Relaxed structures from a DFT study of the reaction O-SiMe3* + Si2Cl6 → O-Si(SiCl3)Cl2* + SiMe3Cl (inhibitor's displacement; following O-H* + SiMe3(NMe2) → O-SiMe3* + HNMe2; the grafted Si is bonded to one O of the surface; SiCl3 = trichlorosilyl) on α-cristobalite SiO2(101) with 4.9 single silanols per nm²

They can include metastable forms and reference structures, such as a clean host or a free molecule. Learned potentials proposed many of the starting structures, and made any amorphous part.

A slab (C3Cl6H24O64Si35), relaxed in r2SCAN+rVV10 with the first 40 atoms held:
132
Lattice="12.8567 0 0 -2.0524 12.6918 0 0 0 27.5" pbc="T T F"
H 7.08 2.814 6
H 3.353 5.987 6
H -0.375 9.16 6
H 8.755 12.333 6
H 1.73 0.184 6.474
H 10.859 3.357 6.474
H 7.132 6.53 6.474
H 3.405 9.703 6.474
O 5.86 1.102 7.332
O 2.133 4.275 7.332
O 11.262 7.448 7.332
O 7.535 10.621 7.332
Si 6.589 2.542 7.355
Si 2.862 5.715 7.355
Si -0.866 8.888 7.355
Si 8.264 12.061 7.355
Si 2.254 0.294 7.843
O 9.266 0.518 7.774
Si 11.383 3.467 7.843
O 5.539 3.691 7.774
Si 7.656 6.64 7.843
O 1.812 6.864 7.774
Si 3.929 9.813 7.843
O 10.942 10.037 7.774
O 0 2.816 7.898
O 9.129 5.989 7.898
O 5.402 9.162 7.898
O 1.675 12.335 7.898
Si 5.232 0.017 8.345
O 2.383 1.84 8.29
Si 1.505 3.19 8.345
O 11.512 5.013 8.29
Si 10.634 6.363 8.345
O 7.785 8.186 8.29
Si 6.907 9.536 8.345
O 4.058 11.358 8.29
O 7.806 2.577 8.414
O 4.078 5.75 8.414
O 0.351 8.923 8.414
O 9.48 12.096 8.414
Si 10.775 11.237 8.849
Si 9.109 1.722 8.853
O 10.409 2.678 8.863
Si 5.376 4.893 8.852
O 6.682 5.845 8.864
Si 1.65 8.065 8.854
O 2.952 9.021 8.864
O -0.775 12.188 8.867
O 5.255 0.63 9.839
O 1.529 3.82 9.83
O 10.678 7.002 9.823
O 6.924 10.177 9.824
O 10.525 10.657 10.335
O 8.945 1.168 10.361
O 5.166 4.334 10.353
O 1.462 7.492 10.353
O 9.229 5.306 11.2
O 5.479 8.496 11.231
Si 4.609 0.388 11.297
O 0.132 2.117 11.259
Si 0.879 3.554 11.277
Si 10.004 6.727 11.256
Si 6.265 9.913 11.268
O 1.745 11.679 11.286
O 3.609 1.612 11.633
O -0.156 4.742 11.627
O 8.966 7.917 11.585
O 5.247 11.111 11.629
Si 9.42 1.366 11.897
Si 5.671 4.533 11.879
Si 1.932 7.692 11.891
Si 11.044 10.813 11.857
O -0.343 10.168 11.991
O 7.143 3.91 12.068
O 3.407 7.085 12.131
O 10.892 0.76 12.154
O 9.519 2.926 12.314
O 5.789 6.092 12.283
O 2.034 9.25 12.296
O -1.671 12.367 12.277
O 5.773 0.396 12.42
Si 12.451 1.081 12.394
O 2.044 3.591 12.402
Si 8.678 4.301 12.352
O 11.153 6.74 12.394
Si 4.951 7.47 12.376
O 7.435 9.91 12.384
Si 1.167 10.614 12.364
Si 8.741 9.028 12.743
O 8.366 0.57 12.82
Si 3.374 2.746 12.764
O 4.644 3.741 12.848
Si -0.38 5.883 12.759
O 0.887 6.887 12.83
O 10.02 10.019 12.831
Si 5.059 12.244 12.776
O 8.835 5.06 13.789
O 5.151 8.178 13.834
O 1.264 11.29 13.817
O -0.148 1.744 13.862
O 8.407 8.282 14.15
H 0.768 1.722 14.171
O 3.029 2.06 14.201
O -0.698 5.19 14.196
H 8.677 7.357 14.223
H 6.051 8.163 14.187
O 4.893 11.561 14.236
H 9.639 4.863 14.285
H 4.89 10.598 14.277
H -0.291 4.336 14.375
H 3.589 1.333 14.493
H 1.245 8.427 15.138
H -1.306 10.147 15.177
Cl 8.188 11.652 15.189
Cl 6.944 2.121 15.332
H 2.828 9.151 15.404
Si 1.05 10.881 15.419
H -1.218 11.875 15.513
C 1.779 9.194 15.704
C -0.779 10.905 15.763
Cl 10.141 2.819 15.949
H 2.965 12.318 16.004
H 3.489 0.448 16.41
C 1.956 12.176 16.402
Si 8.497 1.79 16.601
H 1.723 8.919 16.761
H -0.992 10.71 16.818
Si 7.192 12.277 16.84
Cl 5.704 10.984 17.346
H 2.055 11.87 17.447
Cl 7.961 2.466 18.445
Cl 8.52 12.364 18.389

A slab (C3Cl6H24O64Si35), relaxed in r2SCAN+rVV10 with the first 40 atoms held:
132
Lattice="12.8567 0 0 -2.0524 12.6918 0 0 0 27.5" pbc="T T F"
H 7.08 2.814 6
H 3.353 5.987 6
H -0.375 9.16 6
H 8.755 12.333 6
H 1.73 0.184 6.474
H 10.859 3.357 6.474
H 7.132 6.53 6.474
H 3.405 9.703 6.474
O 5.86 1.102 7.332
O 2.133 4.275 7.332
O 11.262 7.448 7.332
O 7.535 10.621 7.332
Si 6.589 2.542 7.355
Si 2.862 5.715 7.355
Si -0.866 8.888 7.355
Si 8.264 12.061 7.355
Si 2.254 0.294 7.843
O 9.266 0.518 7.774
Si 11.383 3.467 7.843
O 5.539 3.691 7.774
Si 7.656 6.64 7.843
O 1.812 6.864 7.774
Si 3.929 9.813 7.843
O 10.942 10.037 7.774
O 0 2.816 7.898
O 9.129 5.989 7.898
O 5.402 9.162 7.898
O 1.675 12.335 7.898
Si 5.232 0.017 8.345
O 2.383 1.84 8.29
Si 1.505 3.19 8.345
O 11.512 5.013 8.29
Si 10.634 6.363 8.345
O 7.785 8.186 8.29
Si 6.907 9.536 8.345
O 4.058 11.358 8.29
O 7.806 2.577 8.414
O 4.078 5.75 8.414
O 0.351 8.923 8.414
O 9.48 12.096 8.414
Si 9.11 1.722 8.847
Si 10.775 11.238 8.846
O 10.409 2.679 8.864
Si 5.378 4.893 8.856
O 6.681 5.847 8.863
Si 1.649 8.065 8.855
O 2.952 9.02 8.865
O -0.773 12.187 8.867
O 5.254 0.612 9.848
O 1.538 3.831 9.823
O 10.668 7.005 9.822
O 6.916 10.175 9.827
O 8.945 1.15 10.345
O 10.517 10.663 10.33
O 5.196 4.326 10.36
O 1.451 7.494 10.355
O 0.168 2.096 11.231
O 9.233 5.306 11.212
O 5.495 8.481 11.238
Si 4.628 0.369 11.316
Si 0.894 3.544 11.269
Si 10.005 6.729 11.26
Si 6.27 9.904 11.278
O 1.777 11.654 11.334
O -0.164 4.711 11.625
O 8.971 7.914 11.612
O 3.619 1.587 11.651
O 5.242 11.09 11.66
Si 11.057 10.811 11.844
Si 9.444 1.353 11.871
Si 5.689 4.521 11.893
Si 1.932 7.664 11.892
O -0.334 10.152 11.947
O 10.919 0.743 12.108
O 7.163 3.907 12.118
O 3.413 7.061 12.1
O 9.551 2.913 12.274
O 5.796 6.081 12.295
O 2.025 9.213 12.337
O -1.643 12.36 12.281
O 5.796 0.388 12.435
Si 12.473 1.073 12.369
O 2.061 3.592 12.387
Si 8.709 4.285 12.363
O 11.169 6.737 12.384
Si 4.95 7.454 12.374
O 7.443 9.911 12.389
Si 1.163 10.583 12.383
O 8.395 0.565 12.799
Si 3.38 2.734 12.767
O 4.654 3.724 12.849
Si -0.382 5.856 12.751
O 0.902 6.836 12.831
Si 8.753 9.041 12.757
O 10.034 10.028 12.822
Si 5.089 12.245 12.791
O -0.156 1.759 13.831
O 8.919 4.995 13.817
O 5.102 8.159 13.835
O 1.202 11.224 13.859
H 0.755 1.744 14.159
O 3.005 2.056 14.202
H 9.81 4.929 14.187
O -0.741 5.162 14.181
H 5.992 8.2 14.209
O 8.431 8.329 14.183
H 8.735 7.422 14.303
H 4.778 10.661 14.339
O 4.985 11.6 14.277
H -0.36 4.296 14.361
H 3.484 1.262 14.459
H -0.244 8.566 14.624
H -1.419 9.832 14.995
Cl 8.396 11.935 15.092
H 2.803 9.038 15.319
C -0.477 9.382 15.314
Si 0.908 10.622 15.394
Cl 7.585 1.979 15.56
C 2.473 9.828 15.999
H -0.486 12.559 16.037
H 3.274 10.564 16.081
H -0.638 8.938 16.3
C 0.417 12.086 16.433
H 3.258 0.15 16.493
Cl 6.287 9.883 16.696
Si 7.296 11.654 16.772
H 2.338 9.379 16.986
Si 7.882 0.771 17.166
H 0.198 11.772 17.456
Cl 6.087 0.052 17.815
Cl 8.575 11.547 18.359
Cl 8.692 1.913 18.649

A slab (C3Cl6H24O64Si35), relaxed in r2SCAN+rVV10 with the first 40 atoms held:
132
Lattice="12.8567 0 0 -2.0524 12.6918 0 0 0 27.5" pbc="T T F"
H 7.08 2.814 6
H 3.353 5.987 6
H -0.375 9.16 6
H 8.755 12.333 6
H 1.73 0.184 6.474
H 10.859 3.357 6.474
H 7.132 6.53 6.474
H 3.405 9.703 6.474
O 5.86 1.102 7.332
O 2.133 4.275 7.332
O 11.262 7.448 7.332
O 7.535 10.621 7.332
Si 6.589 2.542 7.355
Si 2.862 5.715 7.355
Si -0.866 8.888 7.355
Si 8.264 12.061 7.355
Si 2.254 0.294 7.843
O 9.266 0.518 7.774
Si 11.383 3.467 7.843
O 5.539 3.691 7.774
Si 7.656 6.64 7.843
O 1.812 6.864 7.774
Si 3.929 9.813 7.843
O 10.942 10.037 7.774
O 0 2.816 7.898
O 9.129 5.989 7.898
O 5.402 9.162 7.898
O 1.675 12.335 7.898
Si 5.232 0.017 8.345
O 2.383 1.84 8.29
Si 1.505 3.19 8.345
O 11.512 5.013 8.29
Si 10.634 6.363 8.345
O 7.785 8.186 8.29
Si 6.907 9.536 8.345
O 4.058 11.358 8.29
O 7.806 2.577 8.414
O 4.078 5.75 8.414
O 0.351 8.923 8.414
O 9.48 12.096 8.414
Si 10.775 11.237 8.849
Si 9.107 1.72 8.853
O 10.409 2.676 8.864
Si 5.379 4.893 8.854
O 6.681 5.848 8.863
Si 1.65 8.065 8.854
O 2.952 9.02 8.864
O -0.775 12.188 8.867
O 5.256 0.63 9.84
O 1.524 3.819 9.831
O 10.671 7.015 9.816
O 6.929 10.179 9.823
O 10.526 10.659 10.334
O 8.923 1.159 10.355
O 5.199 4.333 10.359
O 1.458 7.489 10.353
O 9.239 5.308 11.197
Si 9.998 6.738 11.247
O 5.471 8.514 11.232
Si 4.61 0.392 11.299
O 0.124 2.115 11.257
Si 0.875 3.551 11.28
Si 6.266 9.926 11.267
O 1.744 11.684 11.284
O 3.613 1.621 11.633
O -0.161 4.741 11.633
O 8.95 7.915 11.586
O 5.258 11.133 11.621
Si 9.407 1.36 11.889
Si 5.684 4.546 11.892
Si 1.931 7.691 11.889
Si 11.045 10.813 11.857
O -0.34 10.173 11.991
O 10.878 0.737 12.116
O 7.158 3.939 12.133
O 3.407 7.088 12.13
O 9.534 2.922 12.284
O 5.792 6.11 12.28
O 2.034 9.25 12.29
O -1.679 12.367 12.284
O 5.768 0.396 12.428
Si 12.429 1.075 12.381
O 2.039 3.589 12.404
Si 8.709 4.304 12.361
O 11.156 6.763 12.376
Si 4.948 7.483 12.374
O 7.435 9.921 12.386
Si 1.171 10.617 12.361
Si -0.388 5.894 12.749
Si 8.736 9.031 12.742
O 8.35 0.594 12.834
Si 3.376 2.754 12.765
O 4.64 3.758 12.843
O 0.888 6.883 12.832
O 10.025 10.008 12.824
Si 5.057 12.249 12.784
O 8.94 5.039 13.803
O 5.147 8.19 13.833
O 1.275 11.284 13.816
O -0.216 1.747 13.851
H 9.852 5.025 14.128
H 0.68 1.711 14.211
O 3.041 2.069 14.205
O -0.764 5.219 14.184
H 8.681 7.377 14.246
H 6.047 8.17 14.186
O 8.397 8.295 14.153
O 4.888 11.541 14.23
H 4.887 10.578 14.251
H -0.387 4.36 14.401
H 3.611 1.351 14.497
H 1.342 8.413 15.142
Cl 8.429 11.764 15.09
H -1.246 10.019 15.184
H 2.908 9.183 15.384
Si 1.076 10.859 15.415
H -1.225 11.757 15.476
C 1.862 9.197 15.698
C -0.752 10.811 15.753
H 2.935 12.362 16.027
Cl 10.27 3.015 16.135
H 3.423 0.438 16.4
C 1.924 12.187 16.407
H 1.828 8.926 16.756
H -0.961 10.637 16.812
Si 8.141 12.281 17.027
Cl 0.298 1.661 17.149
Si 11.13 1.686 17.415
Cl 6.153 12.396 17.433
H 2.014 11.889 17.455
Cl 9.008 10.908 18.256
Cl 10.741 2.248 19.332

A slab (C3Cl6H24O64Si35), relaxed in r2SCAN+rVV10 with the first 40 atoms held:
132
Lattice="12.8567 0 0 -2.0524 12.6918 0 0 0 27.5" pbc="T T F"
H 7.08 2.814 6
H 3.353 5.987 6
H -0.375 9.16 6
H 8.755 12.333 6
H 1.73 0.184 6.474
H 10.859 3.357 6.474
H 7.132 6.53 6.474
H 3.405 9.703 6.474
O 5.86 1.102 7.332
O 2.133 4.275 7.332
O 11.262 7.448 7.332
O 7.535 10.621 7.332
Si 6.589 2.542 7.355
Si 2.862 5.715 7.355
Si -0.866 8.888 7.355
Si 8.264 12.061 7.355
Si 2.254 0.294 7.843
O 9.266 0.518 7.774
Si 11.383 3.467 7.843
O 5.539 3.691 7.774
Si 7.656 6.64 7.843
O 1.812 6.864 7.774
Si 3.929 9.813 7.843
O 10.942 10.037 7.774
O 0 2.816 7.898
O 9.129 5.989 7.898
O 5.402 9.162 7.898
O 1.675 12.335 7.898
Si 5.232 0.017 8.345
O 2.383 1.84 8.29
Si 1.505 3.19 8.345
O 11.512 5.013 8.29
Si 10.634 6.363 8.345
O 7.785 8.186 8.29
Si 6.907 9.536 8.345
O 4.058 11.358 8.29
O 7.806 2.577 8.414
O 4.078 5.75 8.414
O 0.351 8.923 8.414
O 9.48 12.096 8.414
Si 10.775 11.237 8.849
Si 9.108 1.719 8.853
O 10.408 2.677 8.863
Si 5.38 4.895 8.853
O 6.681 5.85 8.863
Si 1.65 8.066 8.851
O 2.953 9.02 8.864
O -0.775 12.188 8.866
O 5.256 0.627 9.841
O 1.518 3.821 9.83
O 10.666 7.012 9.818
O 6.926 10.178 9.824
O 1.453 7.49 10.348
O 10.528 10.654 10.333
O 8.936 1.144 10.353
O 5.206 4.339 10.36
O 9.206 5.335 11.208
Si 9.984 6.754 11.25
O 5.455 8.528 11.234
Si 4.604 0.402 11.299
O 0.092 2.138 11.262
Si 0.857 3.565 11.276
Si 6.257 9.937 11.267
O 1.725 11.702 11.296
O 3.616 1.642 11.617
O -0.163 4.769 11.623
O 8.956 7.949 11.585
O 5.251 11.149 11.614
Si 9.409 1.362 11.888
Si 5.682 4.562 11.894
Si 1.925 7.704 11.881
Si 11.042 10.827 11.856
O -0.349 10.176 12.005
O 3.396 7.09 12.125
O 10.874 0.742 12.153
O 9.531 2.931 12.249
O 7.149 3.949 12.156
O 5.787 6.127 12.282
O 2.035 9.264 12.274
O -1.669 12.386 12.254
O 5.758 0.404 12.433
Si 12.429 1.085 12.391
O 2.022 3.592 12.398
Si 8.705 4.309 12.366
O 11.139 6.769 12.383
Si 4.934 7.495 12.375
O 7.418 9.931 12.393
Si 1.163 10.625 12.369
Si -0.396 5.913 12.747
Si 8.731 9.059 12.746
O 8.34 0.611 12.834
Si 3.368 2.769 12.751
O 4.621 3.785 12.835
O 0.878 6.907 12.828
O 10.01 10.048 12.832
Si 5.053 12.26 12.783
O 8.964 5.011 13.815
O 5.112 8.208 13.833
O 1.278 11.277 13.831
O -0.183 1.733 13.865
H 0.731 1.729 14.179
O 3.042 2.076 14.19
H 9.868 4.947 14.155
O -0.758 5.236 14.184
H 6.005 8.185 14.203
O 8.4 8.317 14.157
H 4.831 10.591 14.244
O 4.905 11.552 14.231
H 8.725 7.416 14.266
H 3.625 1.367 14.482
H -0.255 4.464 14.462
Cl 2.698 5.421 15.13
H 1.197 8.386 15.104
H -1.295 10.127 15.192
H 2.805 9.058 15.37
Si 1.066 10.838 15.425
Cl 6.18 2.551 15.523
H -1.191 11.854 15.531
C 1.758 9.129 15.677
C -0.76 10.879 15.777
Cl 6.588 5.82 15.997
H 3.019 12.202 16.068
H 3.566 0.39 16.41
C 1.993 12.099 16.431
Si 5.694 4.132 16.704
H 1.702 8.839 16.73
H -0.967 10.683 16.832
Si 3.413 4.62 16.855
Cl 2.314 2.988 17.384
H 2.04 11.8 17.481
Cl 3.248 6.021 18.327
Cl 6.356 3.749 18.591

A slab (C3H24O64Si33), relaxed in r2SCAN+rVV10 with the first 40 atoms held:
124
Lattice="12.8567 0 0 -2.0524 12.6918 0 0 0 27.5" pbc="T T F"
H 7.08 2.814 6
H 3.353 5.987 6
H -0.375 9.16 6
H 8.755 12.333 6
H 1.73 0.184 6.474
H 10.859 3.357 6.474
H 7.132 6.53 6.474
H 3.405 9.703 6.474
O 5.86 1.102 7.332
O 2.133 4.275 7.332
O 11.262 7.448 7.332
O 7.535 10.621 7.332
Si 6.589 2.542 7.355
Si 2.862 5.715 7.355
Si -0.866 8.888 7.355
Si 8.264 12.061 7.355
Si 2.254 0.294 7.843
O 9.266 0.518 7.774
Si 11.383 3.467 7.843
O 5.539 3.691 7.774
Si 7.656 6.64 7.843
O 1.812 6.864 7.774
Si 3.929 9.813 7.843
O 10.942 10.037 7.774
O 0 2.816 7.898
O 9.129 5.989 7.898
O 5.402 9.162 7.898
O 1.675 12.335 7.898
Si 5.232 0.017 8.345
O 2.383 1.84 8.29
Si 1.505 3.19 8.345
O 11.512 5.013 8.29
Si 10.634 6.363 8.345
O 7.785 8.186 8.29
Si 6.907 9.536 8.345
O 4.058 11.358 8.29
O 7.806 2.577 8.414
O 4.078 5.75 8.414
O 0.351 8.923 8.414
O 9.48 12.096 8.414
Si 10.776 11.239 8.844
Si 9.107 1.719 8.85
O 10.408 2.676 8.864
Si 5.377 4.894 8.855
O 6.681 5.847 8.864
Si 1.647 8.065 8.852
O 2.953 9.017 8.866
O -0.773 12.188 8.866
O 5.267 0.612 9.848
O 1.549 3.838 9.82
O 10.649 7.007 9.825
O 6.945 10.16 9.831
O 8.935 1.137 10.348
O 1.419 7.499 10.346
O 10.534 10.666 10.331
O 5.188 4.333 10.36
O 0.159 2.109 11.202
Si 4.651 0.351 11.315
Si 0.902 3.546 11.262
O 9.244 5.334 11.267
Si 10.021 6.754 11.287
O 5.509 8.501 11.278
Si 6.314 9.906 11.289
O 1.826 11.623 11.328
O -0.151 4.712 11.626
O 5.295 11.116 11.628
O 3.633 1.557 11.658
O 9.005 7.951 11.661
Si 11.098 10.835 11.834
Si 9.461 1.354 11.865
Si 5.694 4.516 11.89
Si 1.948 7.641 11.868
O -0.3 10.157 11.936
O 3.429 7.02 11.991
O 10.932 0.728 12.082
O 7.167 3.891 12.083
O 9.566 2.915 12.243
O -1.592 12.392 12.245
Si 12.482 1.08 12.34
O 5.799 6.071 12.318
O 2.058 9.186 12.337
O 5.82 0.368 12.438
O 2.067 3.562 12.384
Si 8.705 4.277 12.376
O 11.214 6.758 12.378
Si 4.943 7.438 12.368
O 7.477 9.919 12.409
Si 1.202 10.561 12.379
O 8.431 0.571 12.838
Si 3.391 2.716 12.763
O 4.661 3.71 12.841
Si -0.358 5.857 12.756
O 0.946 6.811 12.83
Si 8.815 9.09 12.804
O 10.082 10.094 12.843
Si 5.125 12.245 12.773
O -0.17 1.771 13.803
O 1.24 11.218 13.849
O 8.839 4.91 13.863
O 5.11 8.048 13.864
H 4.904 8.977 14.012
H 0.724 1.718 14.167
O 3.043 2.034 14.204
H 9.73 5.072 14.197
O -0.711 5.159 14.183
O 4.973 11.484 14.207
H -0.41 4.254 14.314
O 8.703 8.467 14.29
H 3.522 1.226 14.414
H 8.03 7.798 14.444
H -0.807 8.967 14.636
H 5.588 11.73 14.9
H 0.787 8.313 15.031
H -1.432 11.963 15.189
C 0.036 9.048 15.328
Si 0.726 10.773 15.376
H 1.835 0.318 15.937
C -0.591 11.984 15.887
H 2.987 10.183 16.172
H -0.33 8.763 16.318
C 2.214 10.887 16.485
H 2.651 11.888 16.46
H -0.981 11.732 16.876
H 1.952 10.662 17.522

A slab (Cl5H15O64Si34), relaxed in r2SCAN+rVV10 with the first 40 atoms held:
118
Lattice="12.8567 0 0 -2.0524 12.6918 0 0 0 27.5" pbc="T T F"
H 7.08 2.814 6
H 3.353 5.987 6
H -0.375 9.16 6
H 8.755 12.333 6
H 1.73 0.184 6.474
H 10.859 3.357 6.474
H 7.132 6.53 6.474
H 3.405 9.703 6.474
O 5.86 1.102 7.332
O 2.133 4.275 7.332
O 11.262 7.448 7.332
O 7.535 10.621 7.332
Si 6.589 2.542 7.355
Si 2.862 5.715 7.355
Si -0.866 8.888 7.355
Si 8.264 12.061 7.355
Si 2.254 0.294 7.843
O 9.266 0.518 7.774
Si 11.383 3.467 7.843
O 5.539 3.691 7.774
Si 7.656 6.64 7.843
O 1.812 6.864 7.774
Si 3.929 9.813 7.843
O 10.942 10.037 7.774
O 0 2.816 7.898
O 9.129 5.989 7.898
O 5.402 9.162 7.898
O 1.675 12.335 7.898
Si 5.232 0.017 8.345
O 2.383 1.84 8.29
Si 1.505 3.19 8.345
O 11.512 5.013 8.29
Si 10.634 6.363 8.345
O 7.785 8.186 8.29
Si 6.907 9.536 8.345
O 4.058 11.358 8.29
O 7.806 2.577 8.414
O 4.078 5.75 8.414
O 0.351 8.923 8.414
O 9.48 12.096 8.414
Si 10.776 11.239 8.849
Si 9.108 1.72 8.852
O 10.408 2.677 8.863
Si 5.378 4.892 8.853
O 6.68 5.848 8.863
Si 1.651 8.063 8.853
O 2.95 9.023 8.864
O -0.773 12.188 8.866
O 5.236 0.627 9.844
O 1.529 3.836 9.82
O 10.662 7.011 9.82
O 6.926 10.186 9.819
O 1.469 7.479 10.35
O 10.542 10.667 10.34
O 8.931 1.151 10.352
O 5.195 4.319 10.354
O 0.111 2.143 11.234
O 9.209 5.343 11.224
O 5.454 8.531 11.221
Si 4.604 0.42 11.313
Si 0.865 3.577 11.261
Si 9.991 6.76 11.26
Si 6.25 9.944 11.259
O 1.723 11.715 11.329
O -0.173 4.767 11.598
O 8.97 7.961 11.599
O 5.242 11.154 11.604
O 3.609 1.646 11.654
Si 9.411 1.367 11.885
Si 5.683 4.548 11.883
Si 1.937 7.676 11.888
Si 11.033 10.852 11.868
O -0.357 10.198 12.045
O 10.884 0.755 12.13
O 7.15 3.93 12.132
O 3.416 7.094 12.148
O 5.806 6.117 12.237
O 9.534 2.934 12.256
O 2.028 9.247 12.264
O -1.663 12.409 12.267
O 5.769 0.417 12.43
Si 12.434 1.112 12.375
O 2.028 3.622 12.382
Si 8.697 4.308 12.37
O 11.154 6.773 12.387
Si 4.963 7.487 12.367
O 7.412 9.946 12.382
Si 1.168 10.602 12.353
Si -0.392 5.895 12.743
Si 8.724 9.079 12.747
O 8.356 0.599 12.83
Si 3.359 2.792 12.774
O 4.631 3.787 12.849
O 0.89 6.88 12.829
O 9.995 10.076 12.833
Si 5.057 12.261 12.78
O -0.192 1.804 13.833
O 8.922 5.004 13.827
O 5.198 8.173 13.825
O 1.309 11.218 13.855
H 0.706 1.75 14.19
O 2.974 2.148 14.214
H 9.822 4.95 14.178
O -0.747 5.179 14.162
H 6.109 8.169 14.152
O 8.359 8.357 14.159
O 4.877 11.554 14.221
H -0.373 4.306 14.326
H 8.745 7.492 14.334
H 4.889 10.592 14.27
H 3.585 1.565 14.677
Cl -1.133 8.473 15.442
Si 1.444 10.881 15.425
Cl 2.746 9.353 15.75
Cl 10.849 11.673 15.816
Si -0.624 10.257 16.29
Cl 2.11 12.571 16.369
Cl -0.525 10.044 18.309

A slab (Cl5H15O64Si34), relaxed in r2SCAN+rVV10 with the first 40 atoms held:
118
Lattice="12.8567 0 0 -2.0524 12.6918 0 0 0 27.5" pbc="T T F"
H 7.08 2.814 6
H 3.353 5.987 6
H -0.375 9.16 6
H 8.755 12.333 6
H 1.73 0.184 6.474
H 10.859 3.357 6.474
H 7.132 6.53 6.474
H 3.405 9.703 6.474
O 5.86 1.102 7.332
O 2.133 4.275 7.332
O 11.262 7.448 7.332
O 7.535 10.621 7.332
Si 6.589 2.542 7.355
Si 2.862 5.715 7.355
Si -0.866 8.888 7.355
Si 8.264 12.061 7.355
Si 2.254 0.294 7.843
O 9.266 0.518 7.774
Si 11.383 3.467 7.843
O 5.539 3.691 7.774
Si 7.656 6.64 7.843
O 1.812 6.864 7.774
Si 3.929 9.813 7.843
O 10.942 10.037 7.774
O 0 2.816 7.898
O 9.129 5.989 7.898
O 5.402 9.162 7.898
O 1.675 12.335 7.898
Si 5.232 0.017 8.345
O 2.383 1.84 8.29
Si 1.505 3.19 8.345
O 11.512 5.013 8.29
Si 10.634 6.363 8.345
O 7.785 8.186 8.29
Si 6.907 9.536 8.345
O 4.058 11.358 8.29
O 7.806 2.577 8.414
O 4.078 5.75 8.414
O 0.351 8.923 8.414
O 9.48 12.096 8.414
Si 10.774 11.238 8.849
Si 9.106 1.72 8.851
O 10.409 2.674 8.864
Si 5.379 4.893 8.852
O 6.681 5.848 8.863
Si 1.65 8.065 8.855
O 2.951 9.022 8.864
O -0.772 12.185 8.867
O 5.24 0.619 9.848
O 1.544 3.822 9.826
O 10.673 7.006 9.822
O 6.939 10.18 9.821
O 8.906 1.156 10.349
O 10.518 10.673 10.34
O 5.196 4.325 10.353
O 1.465 7.499 10.36
O 0.121 2.107 11.214
O 9.232 5.312 11.21
O 5.47 8.51 11.21
Si 4.616 0.389 11.318
Si 0.879 3.539 11.263
Si 10.008 6.732 11.261
Si 6.266 9.922 11.258
O 1.748 11.674 11.315
O -0.165 4.726 11.595
O 8.979 7.926 11.604
O 5.255 11.128 11.602
O 3.618 1.608 11.674
Si 9.403 1.35 11.879
Si 5.688 4.543 11.881
Si 1.928 7.67 11.903
Si 11.021 10.836 11.866
O -0.366 10.181 11.997
O 10.877 0.728 12.077
O 7.158 3.927 12.121
O 3.416 7.097 12.139
O 9.533 2.912 12.276
O 5.804 6.109 12.257
O 1.999 9.231 12.331
O -1.675 12.388 12.293
O 5.778 0.377 12.439
Si 12.42 1.091 12.355
O 2.031 3.567 12.395
Si 8.706 4.293 12.364
O 11.168 6.736 12.389
Si 4.963 7.482 12.362
O 7.424 9.91 12.386
Si 1.146 10.595 12.351
Si -0.382 5.848 12.745
O 8.361 0.574 12.832
Si 3.378 2.764 12.787
O 4.641 3.771 12.839
O 0.899 6.832 12.826
Si 8.736 9.042 12.753
O 10.004 10.045 12.842
Si 5.07 12.226 12.785
O -0.251 1.821 13.802
O 8.925 5.009 13.814
O 5.185 8.188 13.816
O 1.23 11.265 13.83
O 3.053 2.138 14.248
H 9.821 4.946 14.175
O -0.731 5.107 14.153
H 6.092 8.18 14.155
O 8.391 8.307 14.164
H 4.89 10.537 14.239
O 4.921 11.5 14.219
H 0.57 1.632 14.275
H -0.412 4.203 14.259
H 8.694 7.398 14.273
H 3.746 1.697 14.75
Si 0.893 11.296 15.401
Cl -0.83 8.259 15.48
Cl 2.495 8.124 15.744
Cl -0.951 12.12 15.717
Si 0.822 9.145 16.282
Cl 2.292 12.457 16.328
Cl 0.657 9.192 18.307
